Relaxed structures from a DFT study of the reaction N-AlMe(OiPr)* + NH3 → N-Al(NH2)(OiPr)* + CH4 (co-reactant's ligand exchange; following N-H* + AlMe2(OiPr) → N-AlMe(OiPr)* + CH4; the grafted Al is bonded to one N and two NH2 of the surface) on β-Si3N4(0001) with 6.0 NH2 and 6.0 NH per nm²

They can include metastable forms and reference structures, such as a clean host or a free molecule. Learned potentials proposed many of the starting structures, and made any amorphous part.

A slab (AlC3H53N70OSi45), relaxed in r2SCAN+rVV10 with the first 60 atoms held:
173
Lattice="13.1581 0 0 -6.5791 11.3953 0 0 0 25" pbc="T T F"
H 10.907 0.976 6
H 6.859 1.361 6
H 1.971 1.461 6
H 4.328 4.775 6
H 0.28 5.159 6
H 8.55 5.26 6
H -2.251 8.573 6
H 6.859 8.958 6
H 1.971 9.058 6
H 4.546 1.866 6.36
H -0.657 2.727 6.36
H 9.268 3.005 6.359
H -2.033 5.664 6.36
H 5.922 6.525 6.36
H 2.69 6.803 6.359
H 4.546 9.463 6.36
H -0.657 10.323 6.36
H -3.89 10.602 6.359
N 8.772 0 7.197
Si 10.487 0.212 7.197
Si 7.731 1.378 7.197
Si 1.52 2.207 7.197
N -0.203 2.392 7.197
N 4.609 2.426 7.197
N 8.752 2.779 7.197
N 2.193 3.798 7.197
Si 3.908 4.011 7.197
Si 1.152 5.177 7.197
Si 8.099 6.006 7.197
N -1.97 6.225 7.197
N 6.376 6.19 7.197
N 2.173 6.577 7.197
N -4.386 7.597 7.197
Si -2.672 7.809 7.197
Si 7.731 8.975 7.197
Si 1.52 9.804 7.197
N -0.203 9.989 7.197
N 4.609 10.023 7.197
N -4.406 10.375 7.197
N 4.386 0 8.649
N 10.985 1.02 8.649
N 1.97 1.372 8.649
N 6.782 1.406 8.649
Si 5.059 1.591 8.649
Si -1.152 2.42 8.649
Si 9.251 3.586 8.649
N -2.193 3.798 8.649
N 4.406 4.818 8.649
N 0.203 5.205 8.649
N 8.549 5.171 8.649
Si -1.52 5.39 8.649
Si 5.427 6.218 8.649
Si 2.672 7.384 8.649
N 4.386 7.597 8.649
N -2.173 8.617 8.649
N 1.97 8.969 8.649
N 6.782 9.003 8.649
Si 5.059 9.188 8.649
Si -1.152 10.017 8.649
Si -3.908 11.183 8.649
Si 10.495 0.196 10.099
Si 7.74 1.384 10.091
Si 1.504 2.209 10.102
N -0.223 2.401 10.092
N 4.614 2.412 10.097
N 8.749 2.796 10.1
N 2.192 3.799 10.127
Si 3.912 4.001 10.104
Si 1.157 5.187 10.101
Si 8.086 6.006 10.105
N -1.962 6.215 10.099
N 6.361 6.187 10.097
N 2.186 6.581 10.088
N -4.381 7.595 10.137
Si -2.66 7.803 10.101
Si 7.74 8.985 10.103
Si 1.507 9.802 10.096
N -0.217 9.995 10.1
N 4.626 10.009 10.097
N -4.394 10.385 10.098
N 2.196 11.393 10.118
N 10.982 1.01 11.546
N 6.787 1.398 11.539
Si -1.185 2.423 11.541
Si 2.672 7.392 11.548
N 1.964 8.963 11.532
N 1.948 1.379 11.554
Si 5.069 1.581 11.551
Si 9.22 3.598 11.572
N 4.424 4.785 11.564
N 0.21 5.214 11.555
N 8.524 5.179 11.569
Si -1.508 5.391 11.564
Si 5.421 6.199 11.563
N 4.392 7.59 11.648
N -2.16 8.615 11.552
N 6.805 9.005 11.561
Si 5.083 9.178 11.559
Si -1.124 10.013 11.592
Si -3.909 11.202 11.556
N 10.938 3.81 11.659
N -2.19 11.394 11.66
N -0.196 2.442 12.916
N 6.427 6.226 12.949
N 2.185 6.493 12.918
N 4.593 10.047 12.944
N -4.384 10.306 12.93
Si 10.492 0.217 13.008
Si 7.731 1.296 12.974
Si 1.485 2.205 13.021
N 4.582 2.437 12.956
N 8.706 2.708 12.958
Si 3.896 4.008 13.025
Si 1.151 5.137 13.014
Si 8.12 6.016 13.031
N -2 6.276 12.957
Si -2.68 7.845 12.993
Si 7.727 8.968 13.03
Si 1.525 9.776 13.002
N -0.161 10.034 12.99
N 2.213 11.364 13.137
N 2.199 3.772 13.158
N -4.372 7.609 13.204
H 9.48 2.634 13.621
H -0.53 3.11 13.609
H -2.453 5.645 13.621
H 2.944 6.444 13.598
H 6.078 6.901 13.629
H 4.106 9.427 13.599
H 4.282 1.793 13.687
H -3.849 10.554 13.757
N 6.715 1.133 14.426
N 10.887 1.131 14.423
N 4.326 4.912 14.431
N 0.166 5.048 14.424
N 8.701 5.183 14.429
H 1.932 7.971 14.446
N -2.066 8.709 14.45
N 2.206 8.94 14.354
N 6.743 8.911 14.442
H 1.101 0.527 14.484
N 1.69 1.353 14.489
H 11.853 1.384 14.574
H 6.083 1.918 14.551
H 8.402 4.227 14.557
H 5.302 5.13 14.572
H -0.538 5.744 14.606
H 6.017 9.604 14.553
Al -0.911 10.599 14.612
H 2.623 1.025 14.725
H -1.306 8.137 14.814
O 4.209 0.083 15.175
H 7.33 1.075 15.234
H -2.781 8.717 15.173
H 1.975 9.448 15.204
H 10.472 0.761 15.268
H 3.885 4.599 15.285
H 0.6 4.687 15.26
H 8.639 5.709 15.29
H 7.215 8.708 15.311
N 0.102 10.091 16.075
H 3.122 2.324 16.319
H 0.235 9.12 16.321
H 4.893 2.346 16.457
H 1.875 0.047 16.617
C 4.023 0.364 16.562
C 3.979 1.868 16.818
H -3.737 9.982 16.91
H 0.029 10.593 16.948
C -3.802 11.058 17.093
H -1.708 11.356 17.128
H 3.898 2.067 17.89
H -3.893 11.207 18.171

A slab (AlC3H53N70OSi45), relaxed in r2SCAN+rVV10 with the first 60 atoms held:
173
Lattice="13.1581 0 0 -6.5791 11.3953 0 0 0 25" pbc="T T F"
H 10.907 0.976 6
H 6.859 1.361 6
H 1.971 1.461 6
H 4.328 4.775 6
H 0.28 5.159 6
H 8.55 5.26 6
H -2.251 8.573 6
H 6.859 8.958 6
H 1.971 9.058 6
H 4.546 1.866 6.36
H -0.657 2.727 6.36
H 9.268 3.005 6.359
H -2.033 5.664 6.36
H 5.922 6.525 6.36
H 2.69 6.803 6.359
H 4.546 9.463 6.36
H -0.657 10.323 6.36
H -3.89 10.602 6.359
N 8.772 0 7.197
Si 10.487 0.212 7.197
Si 7.731 1.378 7.197
Si 1.52 2.207 7.197
N -0.203 2.392 7.197
N 4.609 2.426 7.197
N 8.752 2.779 7.197
N 2.193 3.798 7.197
Si 3.908 4.011 7.197
Si 1.152 5.177 7.197
Si 8.099 6.006 7.197
N -1.97 6.225 7.197
N 6.376 6.19 7.197
N 2.173 6.577 7.197
N -4.386 7.597 7.197
Si -2.672 7.809 7.197
Si 7.731 8.975 7.197
Si 1.52 9.804 7.197
N -0.203 9.989 7.197
N 4.609 10.023 7.197
N -4.406 10.375 7.197
N 4.386 0 8.649
N 10.985 1.02 8.649
N 1.97 1.372 8.649
N 6.782 1.406 8.649
Si 5.059 1.591 8.649
Si -1.152 2.42 8.649
Si 9.251 3.586 8.649
N -2.193 3.798 8.649
N 4.406 4.818 8.649
N 0.203 5.205 8.649
N 8.549 5.171 8.649
Si -1.52 5.39 8.649
Si 5.427 6.218 8.649
Si 2.672 7.384 8.649
N 4.386 7.597 8.649
N -2.173 8.617 8.649
N 1.97 8.969 8.649
N 6.782 9.003 8.649
Si 5.059 9.188 8.649
Si -1.152 10.017 8.649
Si -3.908 11.183 8.649
Si 10.494 0.198 10.098
Si 7.74 1.384 10.093
Si 1.505 2.209 10.105
N -0.222 2.402 10.092
N 4.615 2.411 10.099
N 8.752 2.795 10.099
N 2.192 3.799 10.127
Si 3.911 3.999 10.103
Si 1.156 5.187 10.102
Si 8.084 6.005 10.104
N -1.961 6.215 10.1
N 6.36 6.186 10.097
N 2.185 6.582 10.089
N -4.382 7.594 10.133
Si -2.662 7.803 10.099
Si 7.741 8.984 10.1
Si 1.507 9.802 10.096
N -0.216 9.996 10.101
N 4.624 10.01 10.096
N -4.394 10.386 10.098
N 2.196 11.394 10.12
N 10.984 1.013 11.545
N 6.79 1.396 11.543
Si -1.183 2.426 11.543
Si 2.67 7.391 11.55
N -2.167 8.619 11.546
N 1.966 8.964 11.532
N 1.951 1.379 11.557
Si 5.072 1.583 11.556
Si 9.224 3.598 11.57
N 4.418 4.786 11.562
N 0.21 5.214 11.557
N 8.523 5.177 11.566
Si -1.507 5.398 11.568
Si 5.417 6.198 11.561
N 4.389 7.589 11.649
N 6.801 9.001 11.554
Si 5.081 9.177 11.555
Si -1.124 10.01 11.593
Si -3.909 11.202 11.556
N 10.941 3.814 11.662
N -2.188 11.394 11.668
N -0.195 2.441 12.919
N 6.421 6.217 12.948
N 2.176 6.5 12.924
N 4.603 10.051 12.941
N -4.396 10.305 12.925
Si 10.498 0.219 13.006
Si 7.738 1.299 12.977
Si 1.486 2.199 13.03
N 4.589 2.444 12.961
N 8.712 2.71 12.956
Si 3.894 4.011 13.025
Si 1.15 5.137 13.016
Si 8.114 6.01 13.027
N -1.997 6.29 12.961
Si -2.696 7.851 12.985
Si 7.717 8.964 13.023
Si 1.528 9.779 12.999
N -0.158 10.018 12.994
N 2.219 11.363 13.134
N 2.197 3.77 13.163
N -4.386 7.603 13.187
H 9.485 2.641 13.621
H -0.529 3.11 13.61
H -2.44 5.658 13.63
H 2.939 6.447 13.599
H 6.072 6.89 13.629
H 4.12 9.427 13.594
H 4.304 1.8 13.698
H -3.882 10.568 13.759
N 6.739 1.124 14.429
N 10.889 1.132 14.422
N 4.312 4.937 14.421
N 0.164 5.048 14.427
N 8.699 5.185 14.428
N -2.147 8.761 14.43
N 6.742 8.906 14.442
N 2.223 8.955 14.354
H 1.078 0.528 14.506
N 1.684 1.342 14.501
H 1.946 7.995 14.501
H 11.854 1.386 14.579
H 6.108 1.903 14.58
H 8.403 4.229 14.563
H 5.287 5.145 14.577
H -0.511 5.768 14.624
H 6.028 9.608 14.57
Al -0.927 10.584 14.605
H 2.611 1.006 14.751
H -1.421 8.218 14.893
H -2.905 8.831 15.105
O 4.253 0.154 15.178
H 7.343 1.027 15.242
H 2.143 9.496 15.205
H 10.462 0.78 15.268
H 3.853 4.642 15.271
H 0.603 4.678 15.257
H 8.646 5.715 15.286
H 7.211 8.669 15.303
H 4.774 2.661 16.072
H 0.438 9.085 16.082
N 0 9.994 16.094
H 3.034 2.382 16.269
C 4.262 0.604 16.534
C 4.024 2.108 16.64
H -4.345 11.384 16.921
H 5.251 0.422 16.975
H -0.395 10.111 17.016
H -3.127 10.145 17.289
C -3.348 11.214 17.333
H 4.102 2.42 17.685
H 3.225 0.123 18.383
